Relaxed crystal structures

SrMn2O5 (Cmmm), relaxed in r2SCAN+U:
{"group": "Cmmm", "cell": {"a": 3.841, "b": 11.807, "c": 3.706}, "sites": [["Sr", "2c", 0.5, 0, 0.5], ["Mn", "4i", 0, 0.1611, 0], ["O", "2a", 0, 0, 0], ["O", "4j", 0, 0.1478, 0.5], ["O", "4i", 0, 0.3226, 0]]}
